Relaxed structures from a DFT study of CHCO adsorbed on Ru(10-15)

They can include metastable forms and reference structures, such as a clean host or a free molecule. Learned potentials proposed many of the starting structures, and made any amorphous part.

A slab (C2HORu80), relaxed in rev-vdW-DF2 with the first 40 atoms held:
84
Lattice="12.5651 0 0 -1.1695 10.7792 0 0 0 22.5" pbc="T T F"
Ru 6.883 0.747 6
Ru 6.591 3.442 6
Ru 6.299 6.136 6
Ru 6.006 8.831 6
Ru 0.308 0.034 6.134
Ru 0.016 2.728 6.134
Ru -0.276 5.423 6.134
Ru -0.569 8.118 6.134
Ru 4.544 1.856 6.804
Ru 4.252 4.551 6.804
Ru 3.96 7.246 6.804
Ru 3.667 9.941 6.804
Ru 10.535 1.143 6.937
Ru 10.242 3.838 6.937
Ru 9.95 6.533 6.937
Ru 9.657 9.227 6.937
Ru 2.498 0.271 7.607
Ru 2.205 2.966 7.607
Ru 1.913 5.661 7.607
Ru 1.621 8.355 7.607
Ru 8.196 2.252 7.741
Ru 7.903 4.947 7.741
Ru 7.611 7.642 7.741
Ru 7.318 10.337 7.741
Ru 0.159 1.381 8.411
Ru -0.134 4.075 8.411
Ru -0.426 6.77 8.411
Ru -0.718 9.465 8.411
Ru 6.149 0.667 8.544
Ru 5.857 3.362 8.544
Ru 5.564 6.057 8.544
Ru 5.272 8.752 8.544
Ru 10.385 2.49 9.214
Ru 10.092 5.185 9.214
Ru 9.8 7.88 9.214
Ru 9.508 10.574 9.214
Ru 3.81 1.777 9.348
Ru 3.518 4.471 9.348
Ru 3.225 7.166 9.348
Ru 2.933 9.861 9.348
Ru 8.345 0.903 10.011
Ru 8.053 3.604 10.006
Ru 7.769 6.293 10.009
Ru 7.473 8.989 10.013
Ru 1.769 0.189 10.111
Ru 1.474 2.88 10.109
Ru 1.185 5.587 10.11
Ru 0.888 8.274 10.112
Ru 5.991 2.007 10.795
Ru 5.702 4.713 10.793
Ru 5.418 7.414 10.798
Ru 5.127 10.096 10.798
Ru 11.97 1.306 10.947
Ru 11.684 3.991 10.948
Ru 11.384 6.679 10.947
Ru 11.09 9.382 10.942
Ru 3.928 0.424 11.645
Ru 3.631 3.117 11.635
Ru 3.344 5.815 11.646
Ru 3.051 8.512 11.633
Ru 9.646 2.396 11.739
Ru 9.044 7.795 11.747
Ru 8.75 10.493 11.739
Ru 9.34 5.094 11.825
Ru 1.612 1.509 12.323
Ru 1.31 4.233 12.304
Ru 1.021 6.942 12.329
Ru 0.69 9.618 12.324
Ru 7.53 0.795 12.47
Ru 7.22 3.521 12.484
Ru 6.936 6.237 12.469
Ru 6.678 8.909 12.478
Ru 11.941 2.695 13.122
Ru 11.666 5.327 13.128
Ru 11.322 8.045 13.084
Ru 11.023 10.739 13.084
Ru 5.279 1.921 13.233
Ru 4.979 4.649 13.229
Ru 4.72 7.333 13.227
Ru 4.434 10.023 13.229
C 9.362 4.008 13.645
C 10.65 3.86 14.245
O 8.243 3.814 14.267
H 10.675 3.747 15.342

A slab (C2HORu80), relaxed in rev-vdW-DF2 with the first 40 atoms held:
84
Lattice="12.5651 0 0 -1.1695 10.7792 0 0 0 22.5" pbc="T T F"
Ru 6.883 0.747 6
Ru 6.591 3.442 6
Ru 6.299 6.136 6
Ru 6.006 8.831 6
Ru 0.308 0.034 6.134
Ru 0.016 2.728 6.134
Ru -0.276 5.423 6.134
Ru -0.569 8.118 6.134
Ru 4.544 1.856 6.804
Ru 4.252 4.551 6.804
Ru 3.96 7.246 6.804
Ru 3.667 9.941 6.804
Ru 10.535 1.143 6.937
Ru 10.242 3.838 6.937
Ru 9.95 6.533 6.937
Ru 9.657 9.227 6.937
Ru 2.498 0.271 7.607
Ru 2.205 2.966 7.607
Ru 1.913 5.661 7.607
Ru 1.621 8.355 7.607
Ru 8.196 2.252 7.741
Ru 7.903 4.947 7.741
Ru 7.611 7.642 7.741
Ru 7.318 10.337 7.741
Ru 0.159 1.381 8.411
Ru -0.134 4.075 8.411
Ru -0.426 6.77 8.411
Ru -0.718 9.465 8.411
Ru 6.149 0.667 8.544
Ru 5.857 3.362 8.544
Ru 5.564 6.057 8.544
Ru 5.272 8.752 8.544
Ru 10.385 2.49 9.214
Ru 10.092 5.185 9.214
Ru 9.8 7.88 9.214
Ru 9.508 10.574 9.214
Ru 3.81 1.777 9.348
Ru 3.518 4.471 9.348
Ru 3.225 7.166 9.348
Ru 2.933 9.861 9.348
Ru 8.356 0.923 10.023
Ru 8.048 3.595 10.011
Ru 7.768 6.295 10.018
Ru 7.469 8.994 10.008
Ru 1.77 0.193 10.112
Ru 1.474 2.882 10.105
Ru 1.183 5.584 10.104
Ru 0.89 8.274 10.114
Ru 5.984 1.99 10.76
Ru 5.705 4.706 10.799
Ru 5.419 7.414 10.799
Ru 5.123 10.091 10.801
Ru 11.973 1.302 10.949
Ru 11.696 3.997 10.936
Ru 11.088 9.383 10.937
Ru 11.387 6.677 10.956
Ru 3.937 0.417 11.642
Ru 3.627 3.111 11.635
Ru 3.338 5.828 11.637
Ru 3.064 8.519 11.632
Ru 9.046 7.817 11.735
Ru 8.752 10.5 11.739
Ru 9.327 5.133 11.816
Ru 9.644 2.427 11.874
Ru 1.592 1.527 12.327
Ru 1.335 4.235 12.301
Ru 1.003 6.92 12.329
Ru 0.696 9.618 12.32
Ru 7.535 0.806 12.474
Ru 7.176 3.542 12.525
Ru 6.939 6.216 12.483
Ru 6.681 8.919 12.473
Ru 11.98 2.644 13.114
Ru 11.696 5.354 13.128
Ru 11.323 8.057 13.084
Ru 11.032 10.729 13.083
Ru 5.299 1.943 13.218
Ru 4.953 4.648 13.236
Ru 4.725 7.335 13.231
Ru 4.443 10.032 13.236
C 9.61 3.738 13.52
C 8.45 4.496 13.778
O 10.711 3.809 14.315
H 8.364 5.1 14.69

A slab (C2HORu80), relaxed in rev-vdW-DF2 with the first 40 atoms held:
84
Lattice="12.5651 0 0 -1.1695 10.7792 0 0 0 22.5" pbc="T T F"
Ru 6.883 0.747 6
Ru 6.591 3.442 6
Ru 6.299 6.136 6
Ru 6.006 8.831 6
Ru 0.308 0.034 6.134
Ru 0.016 2.728 6.134
Ru -0.276 5.423 6.134
Ru -0.569 8.118 6.134
Ru 4.544 1.856 6.804
Ru 4.252 4.551 6.804
Ru 3.96 7.246 6.804
Ru 3.667 9.941 6.804
Ru 10.535 1.143 6.937
Ru 10.242 3.838 6.937
Ru 9.95 6.533 6.937
Ru 9.657 9.227 6.937
Ru 2.498 0.271 7.607
Ru 2.205 2.966 7.607
Ru 1.913 5.661 7.607
Ru 1.621 8.355 7.607
Ru 8.196 2.252 7.741
Ru 7.903 4.947 7.741
Ru 7.611 7.642 7.741
Ru 7.318 10.337 7.741
Ru 0.159 1.381 8.411
Ru -0.134 4.075 8.411
Ru -0.426 6.77 8.411
Ru -0.718 9.465 8.411
Ru 6.149 0.667 8.544
Ru 5.857 3.362 8.544
Ru 5.564 6.057 8.544
Ru 5.272 8.752 8.544
Ru 10.385 2.49 9.214
Ru 10.092 5.185 9.214
Ru 9.8 7.88 9.214
Ru 9.508 10.574 9.214
Ru 3.81 1.777 9.348
Ru 3.518 4.471 9.348
Ru 3.225 7.166 9.348
Ru 2.933 9.861 9.348
Ru 8.342 0.906 10.003
Ru 8.05 3.6 10.01
Ru 7.762 6.294 9.996
Ru 7.473 8.991 10.004
Ru 1.771 0.194 10.114
Ru 1.482 2.887 10.109
Ru 1.186 5.581 10.121
Ru 0.893 8.269 10.114
Ru 5.994 2.018 10.808
Ru 5.702 4.708 10.815
Ru 5.419 7.406 10.794
Ru 5.128 10.105 10.793
Ru 11.967 1.292 10.925
Ru 11.665 3.997 10.929
Ru 11.386 6.693 10.926
Ru 11.086 9.382 10.932
Ru 3.347 5.835 11.621
Ru 3.925 0.421 11.657
Ru 9.62 2.408 11.749
Ru 9.327 5.099 11.747
Ru 9.05 7.802 11.736
Ru 3.051 8.507 11.652
Ru 8.755 10.489 11.737
Ru 3.623 3.138 11.755
Ru 1.555 1.491 12.308
Ru 1.249 4.208 12.341
Ru 0.984 6.932 12.324
Ru 0.704 9.607 12.321
Ru 7.565 0.826 12.478
Ru 7.308 3.522 12.462
Ru 7 6.238 12.464
Ru 6.681 8.906 12.466
Ru 11.801 2.624 13.074
Ru 11.536 5.371 13.075
Ru 11.308 8.044 13.078
Ru 11.004 10.729 13.076
Ru 4.756 7.321 13.225
Ru 4.459 10.023 13.228
Ru 5.333 1.816 13.304
Ru 5.067 4.74 13.304
C 3.291 3.452 13.814
O 2.132 3.847 14.221
C 4.465 3.148 14.554
H 4.55 3.188 15.649

A slab (C2HORu80), relaxed in rev-vdW-DF2 with the first 40 atoms held:
84
Lattice="12.5651 0 0 -1.1695 10.7792 0 0 0 22.5" pbc="T T F"
Ru 6.883 0.747 6
Ru 6.591 3.442 6
Ru 6.299 6.136 6
Ru 6.006 8.831 6
Ru 0.308 0.034 6.134
Ru 0.016 2.728 6.134
Ru -0.276 5.423 6.134
Ru -0.569 8.118 6.134
Ru 4.544 1.856 6.804
Ru 4.252 4.551 6.804
Ru 3.96 7.246 6.804
Ru 3.667 9.941 6.804
Ru 10.535 1.143 6.937
Ru 10.242 3.838 6.937
Ru 9.95 6.533 6.937
Ru 9.657 9.227 6.937
Ru 2.498 0.271 7.607
Ru 2.205 2.966 7.607
Ru 1.913 5.661 7.607
Ru 1.621 8.355 7.607
Ru 8.196 2.252 7.741
Ru 7.903 4.947 7.741
Ru 7.611 7.642 7.741
Ru 7.318 10.337 7.741
Ru 0.159 1.381 8.411
Ru -0.134 4.075 8.411
Ru -0.426 6.77 8.411
Ru -0.718 9.465 8.411
Ru 6.149 0.667 8.544
Ru 5.857 3.362 8.544
Ru 5.564 6.057 8.544
Ru 5.272 8.752 8.544
Ru 10.385 2.49 9.214
Ru 10.092 5.185 9.214
Ru 9.8 7.88 9.214
Ru 9.508 10.574 9.214
Ru 3.81 1.777 9.348
Ru 3.518 4.471 9.348
Ru 3.225 7.166 9.348
Ru 2.933 9.861 9.348
Ru 8.341 0.905 10.008
Ru 8.047 3.6 10.007
Ru 7.763 6.288 10.008
Ru 7.47 8.997 10.009
Ru 1.761 0.185 10.116
Ru 1.48 2.886 10.112
Ru 1.179 5.586 10.12
Ru 0.887 8.275 10.12
Ru 6.004 2.015 10.798
Ru 5.697 4.705 10.797
Ru 5.428 7.407 10.789
Ru 5.111 10.101 10.794
Ru 11.969 1.303 10.933
Ru 11.674 3.99 10.934
Ru 11.382 6.695 10.952
Ru 11.09 9.377 10.952
Ru 3.343 5.814 11.646
Ru 3.921 0.424 11.651
Ru 9.618 2.407 11.738
Ru 3.632 3.124 11.655
Ru 9.35 5.075 11.725
Ru 3.047 8.512 11.654
Ru 8.759 10.522 11.726
Ru 9.01 7.792 11.781
Ru 1.588 1.527 12.319
Ru 1.281 4.236 12.325
Ru 0.975 6.927 12.341
Ru 0.685 9.608 12.341
Ru 7.544 0.8 12.469
Ru 7.248 3.534 12.469
Ru 6.997 6.214 12.534
Ru 6.705 8.911 12.535
Ru 11.89 2.653 13.085
Ru 11.607 5.316 13.091
Ru 11.25 8.037 13.133
Ru 11.018 10.773 13.089
Ru 5.319 1.941 13.229
Ru 4.994 4.613 13.239
Ru 4.709 7.327 13.233
Ru 4.403 10.043 13.235
C 8.65 7.754 13.795
C 7.286 7.609 14.133
O 9.71 7.866 14.526
H 6.949 7.574 15.176

A slab (C2HORu80), relaxed in rev-vdW-DF2 with the first 40 atoms held:
84
Lattice="12.5651 0 0 -1.1695 10.7792 0 0 0 22.5" pbc="T T F"
Ru 6.883 0.747 6
Ru 6.591 3.442 6
Ru 6.299 6.136 6
Ru 6.006 8.831 6
Ru 0.308 0.034 6.134
Ru 0.016 2.728 6.134
Ru -0.276 5.423 6.134
Ru -0.569 8.118 6.134
Ru 4.544 1.856 6.804
Ru 4.252 4.551 6.804
Ru 3.96 7.246 6.804
Ru 3.667 9.941 6.804
Ru 10.535 1.143 6.937
Ru 10.242 3.838 6.937
Ru 9.95 6.533 6.937
Ru 9.657 9.227 6.937
Ru 2.498 0.271 7.607
Ru 2.205 2.966 7.607
Ru 1.913 5.661 7.607
Ru 1.621 8.355 7.607
Ru 8.196 2.252 7.741
Ru 7.903 4.947 7.741
Ru 7.611 7.642 7.741
Ru 7.318 10.337 7.741
Ru 0.159 1.381 8.411
Ru -0.134 4.075 8.411
Ru -0.426 6.77 8.411
Ru -0.718 9.465 8.411
Ru 6.149 0.667 8.544
Ru 5.857 3.362 8.544
Ru 5.564 6.057 8.544
Ru 5.272 8.752 8.544
Ru 10.385 2.49 9.214
Ru 10.092 5.185 9.214
Ru 9.8 7.88 9.214
Ru 9.508 10.574 9.214
Ru 3.81 1.777 9.348
Ru 3.518 4.471 9.348
Ru 3.225 7.166 9.348
Ru 2.933 9.861 9.348
Ru 8.347 0.91 10.008
Ru 8.064 3.618 10.023
Ru 7.756 6.289 10.011
Ru 7.476 8.99 10.018
Ru 1.767 0.189 10.114
Ru 1.478 2.888 10.112
Ru 1.182 5.577 10.105
Ru 0.89 8.279 10.104
Ru 6 2.006 10.801
Ru 5.691 4.685 10.76
Ru 5.413 7.401 10.799
Ru 5.127 10.109 10.799
Ru 11.966 1.298 10.936
Ru 11.681 3.997 10.948
Ru 11.404 6.691 10.936
Ru 11.095 9.372 10.956
Ru 3.941 0.434 11.631
Ru 3.645 3.111 11.642
Ru 3.335 5.806 11.635
Ru 3.045 8.523 11.637
Ru 9.629 2.416 11.74
Ru 8.754 10.512 11.735
Ru 9.035 7.827 11.817
Ru 9.352 5.122 11.874
Ru 1.574 1.534 12.32
Ru 1.3 4.222 12.327
Ru 1.043 6.93 12.302
Ru 0.71 9.614 12.329
Ru 7.558 0.834 12.473
Ru 7.243 3.501 12.474
Ru 6.883 6.238 12.525
Ru 6.646 8.912 12.483
Ru 11.909 2.644 13.082
Ru 11.688 5.339 13.114
Ru 11.404 8.049 13.127
Ru 11.031 10.752 13.083
Ru 5.321 1.948 13.236
Ru 5.007 4.638 13.218
Ru 4.661 7.343 13.235
Ru 4.433 10.029 13.23
C 9.319 6.432 13.52
C 8.158 7.189 13.779
O 10.42 6.504 14.315
H 8.069 7.794 14.69
